Relaxed crystal structures

Ti32ON32 (P-43m), no spin, relaxed in r2SCAN:
{"group": "P-43m", "cell": {"a": 8.519}, "sites": [["O", "1a", 0, 0, 0], ["Ti", "4e", 0.129, 0.129, 0.129], ["Ti", "12i", 0.3754, 0.3754, 0.1244], ["Ti", "12i", 0.1275, 0.1275, 0.622], ["Ti", "4e", 0.6242, 0.6242, 0.6242], ["N", "4e", 0.8537, 0.8537, 0.8537], ["N", "12i", 0.6229, 0.6229, 0.8741], ["N", "12i", 0.8749, 0.8749, 0.3725], ["N", "4e", 0.3753, 0.3753, 0.3753]]}

ZrTi4N6 (Cmcm), relaxed in PBEsol:
{"group": "Cmcm", "cell": {"a": 2.96, "b": 9.774, "c": 15.03}, "sites": [["Zr", "4c", 0, 0.1526, 0.25], ["Ti", "8f", 0, 0.1004, 0.6324], ["Ti", "8f", 0, 0.3648, 0.5455], ["N", "4a", 0, 0, 0], ["N", "4c", 0, 0.8145, 0.25], ["N", "8f", 0, 0.269, 0.086], ["N", "8f", 0, 0.4592, 0.6633]]}
